Relaxed structures: C2/m TaAs2(10-1) on Pnma SrCaSn(001)

3 cells of TaAs2(10-1) on 2 of SrCaSn(001), with [101] along [100]; the film is strained by +0.6% and −3.2% in the plane and +0.9% along its normal. The learned potential PET-MAD placed the film on the substrate, for up to three pairs of terminations. DFT then relaxed up to 6 Å on each side of the interface, with the rest of the substrate held and the rest of the film rigid, and the same atoms of each slab alone.

The interface (48 As, 20 Ca, 20 Sn, 20 Sr and 24 Ta atoms), relaxed in r2SCAN+rVV10:
132
Lattice="0 8.4172 0 -10.2823 0 0 0 0 51.2" pbc="T T F"
Sr -6.426 3.979 6.869
Sr -1.285 3.979 6.869
Sn -8.996 2.07 7.599
Sn -3.855 2.07 7.599
Ca -9.003 7.352 7.7
Ca -3.862 7.352 7.7
Ca -6.427 1.185 9.165
Ca -1.286 1.185 9.165
Sn -6.43 6.388 9.434
Sn -1.289 6.388 9.434
Sr -8.997 4.063 10.252
Sr -3.856 4.063 10.252
Sr -8.996 8.272 11.505
Sr -3.855 8.272 11.505
Sn -6.426 2.221 12.232
Sn -1.285 2.221 12.232
Ca -6.426 5.463 12.605
Ca -1.285 5.463 12.605
Ca -8.997 2.954 13.965
Ca -3.856 2.954 13.965
Sn -8.997 6.196 14.338
Sn -3.856 6.196 14.338
Sr -6.426 0.182 15.037
Sr -1.285 0.182 15.037
Sr -6.426 4.39 16.337
Sr -1.285 4.39 16.337
Sn -8.997 1.988 17.036
Sn -3.856 1.988 17.036
Ca -8.997 7.162 17.409
Ca -3.856 7.162 17.409
Ca -6.426 1.255 18.769
Ca -1.285 1.255 18.769
Sn -6.426 6.43 19.142
Sn -1.285 6.43 19.142
Sr -8.997 4.027 19.84
Sr -3.856 4.027 19.84
Sr -8.997 8.235 21.141
Sr -3.856 8.235 21.141
Sn -6.426 2.221 21.839
Sn -1.285 2.221 21.839
Ca -6.426 5.463 22.212
Ca -1.285 5.463 22.212
Ca -8.997 2.954 23.572
Ca -3.856 2.954 23.572
Sn -8.997 6.196 23.945
Sn -3.856 6.196 23.945
Sr -6.426 0.239 24.6
Sr -1.286 0.055 24.786
Sr -1.286 4.212 25.744
Sr -6.427 4.333 25.785
Sn -8.971 2.002 26.627
Sn -3.883 2.002 26.627
Ca -8.689 7.269 27.228
Ca -4.165 7.27 27.229
Sn -1.286 6.404 27.953
Ca -1.286 1.044 28.407
Ca -6.427 1.851 28.596
Sn -6.428 5.506 28.927
Sr -9.528 4.192 29.485
Sr -3.326 4.191 29.484
As -8.211 7.097 30.487
As -4.642 7.098 30.487
As -1.285 7.087 30.559
As -8.066 2.146 31.006
As -4.788 2.146 31.006
As -1.286 2.27 30.979
Ta -9.855 0.45 31.78
Ta -6.426 0.37 31.824
Ta -2.998 0.45 31.781
Ta -6.426 5.981 32.238
Ta -9.828 6.065 32.377
Ta -3.024 6.065 32.377
As -8.147 4.03 32.634
As -4.705 4.03 32.633
As -1.285 4.095 32.685
As -8.131 7.665 33.519
As -4.721 7.665 33.519
As -1.285 7.717 33.51
As -9.854 1.626 34.177
As -6.426 1.627 34.18
As -2.999 1.626 34.177
As -9.856 5.232 34.844
As -6.426 5.239 34.791
As -2.997 5.232 34.844
Ta -8.139 3.338 35.329
Ta -4.713 3.338 35.329
Ta -1.285 3.327 35.341
Ta -8.14 0.46 35.925
Ta -4.713 0.46 35.925
Ta -1.285 0.46 35.925
As -9.853 6.963 36.475
As -6.426 6.963 36.475
As -2.998 6.963 36.475
As -9.853 2.155 37.117
As -6.426 2.155 37.117
As -2.998 2.155 37.117
As -8.14 4.485 37.828
As -4.713 4.485 37.828
As -1.285 4.485 37.828
As -8.139 8.092 38.469
As -4.712 8.092 38.469
As -1.284 8.092 38.469
Ta -9.854 6.178 39.02
Ta -6.426 6.178 39.02
Ta -2.999 6.178 39.02
Ta -9.856 3.312 39.604
Ta -6.429 3.312 39.604
Ta -3.002 3.312 39.604
As -8.142 1.399 40.121
As -4.715 1.399 40.121
As -1.287 1.399 40.121
As -8.141 5.01 40.776
As -4.714 5.01 40.776
As -1.286 5.01 40.776
As -9.857 7.346 41.425
As -6.429 7.346 41.425
As -3.002 7.346 41.425
As -9.851 2.591 42.258
As -6.423 2.591 42.258
As -2.996 2.591 42.258
Ta -8.142 0.588 42.616
Ta -4.714 0.588 42.616
Ta -1.287 0.588 42.616
Ta -8.146 6.157 43.175
Ta -4.718 6.157 43.175
Ta -1.291 6.157 43.175
As -9.856 4.336 43.926
As -6.429 4.336 43.926
As -3.002 4.336 43.926
As -9.852 7.9 44.359
As -6.425 7.9 44.359
As -2.998 7.9 44.359

The strained slab of C2/m TaAs2(10-1) alone (48 As and 24 Ta atoms), relaxed in r2SCAN+rVV10:
72
Lattice="0 8.4172 0 -10.2823 0 0 0 0 26.88" pbc="T T F"
As -8.137 7.149 6.527
As -4.709 7.149 6.527
As -1.282 7.148 6.527
As -8.137 2.309 6.987
As -4.709 2.308 6.987
As -1.282 2.309 6.987
Ta -9.851 0.477 7.731
Ta -6.423 0.477 7.73
Ta -2.996 0.477 7.73
Ta -9.85 6.035 8.273
Ta -6.423 6.035 8.273
Ta -2.996 6.035 8.273
As -8.136 4.044 8.659
As -4.709 4.044 8.659
As -1.282 4.044 8.659
As -8.137 7.713 9.459
As -4.71 7.713 9.459
As -1.282 7.713 9.459
As -9.852 1.64 10.145
As -6.424 1.64 10.145
As -2.997 1.64 10.145
As -9.851 5.268 10.793
As -6.424 5.268 10.793
As -2.997 5.268 10.793
Ta -8.138 3.356 11.308
Ta -4.71 3.356 11.308
Ta -1.283 3.356 11.308
Ta -8.138 0.486 11.892
Ta -4.71 0.486 11.892
Ta -1.283 0.486 11.892
As -9.851 6.989 12.442
As -6.423 6.989 12.442
As -2.996 6.989 12.442
As -9.851 2.18 13.084
As -6.424 2.18 13.084
As -2.996 2.18 13.084
As -8.138 4.511 13.795
As -4.71 4.511 13.795
As -1.283 4.511 13.795
As -8.137 8.117 14.436
As -4.71 8.117 14.436
As -1.282 8.117 14.436
Ta -9.851 6.203 14.988
Ta -6.424 6.203 14.988
Ta -2.996 6.203 14.988
Ta -9.854 3.338 15.571
Ta -6.427 3.338 15.571
Ta -2.999 3.338 15.571
As -8.14 1.425 16.088
As -4.713 1.425 16.088
As -1.285 1.425 16.088
As -8.139 5.036 16.744
As -4.712 5.036 16.744
As -1.284 5.036 16.744
As -9.854 7.372 17.391
As -6.427 7.372 17.391
As -3 7.372 17.391
As -9.849 2.616 18.225
As -6.421 2.616 18.225
As -2.994 2.616 18.225
Ta -8.139 0.614 18.583
Ta -4.712 0.614 18.583
Ta -1.285 0.614 18.583
Ta -8.143 6.182 19.142
Ta -4.716 6.182 19.142
Ta -1.289 6.182 19.142
As -9.854 4.362 19.893
As -6.427 4.362 19.893
As -2.999 4.362 19.893
As -9.85 7.925 20.326
As -6.423 7.925 20.326
As -2.995 7.925 20.326
